Relaxed surfaces of Sc2GaN3 (Cmc21)

Miller indices refer to the conventional cell with roughly a = 10.4 Å, b = 6.0 Å, c = 5.2 Å. A slab's termination, or an adsorbate's site, needn't be the most stable one. Unless it was free, the lattice is the bulk crystal's, which may come from another functional.

A (001) slab (6 Ga, 18 N and 12 Sc atoms), relaxed in r2SCAN with the first 12 atoms held:
36
Lattice="6.1925 0 0 -3.1049 5.3578 0 0 0 26.6083" pbc="T T F"
N 2.642 4.585 12.024
N 2.498 0.905 12.124
N -0.47 2.615 12.124
Sc 3.59 2.742 12.178
Sc 0.572 4.481 12.178
Ga 0.509 0.884 12.297
N 0.445 0.773 14.312
N 3.557 2.743 14.411
N 0.589 4.453 14.411
Sc 2.515 0.877 14.465
Sc -0.503 2.616 14.465
Ga 2.578 4.474 14.584
N 2.631 4.566 7.582
N 2.497 0.905 7.682
N -0.469 2.615 7.682
Sc 3.6 2.718 7.661
Sc 0.547 4.478 7.661
Ga 0.512 0.888 7.778
N 0.446 0.774 9.866
Sc 2.503 0.872 9.873
Sc -0.5 2.603 9.873
N 3.559 2.733 9.886
N 0.58 4.45 9.886
Ga 2.573 4.464 9.866
Sc 3.597 2.741 16.688
Sc 0.568 4.487 16.688
N 2.655 4.607 16.686
Ga 0.529 0.917 16.833
N 2.496 0.908 16.752
N -0.466 2.615 16.752
Ga 2.573 4.464 18.83
Sc 2.56 0.889 18.942
Sc -0.515 2.661 18.942
N 3.558 2.762 18.912
N 0.606 4.463 18.912
N 0.456 0.792 19.001
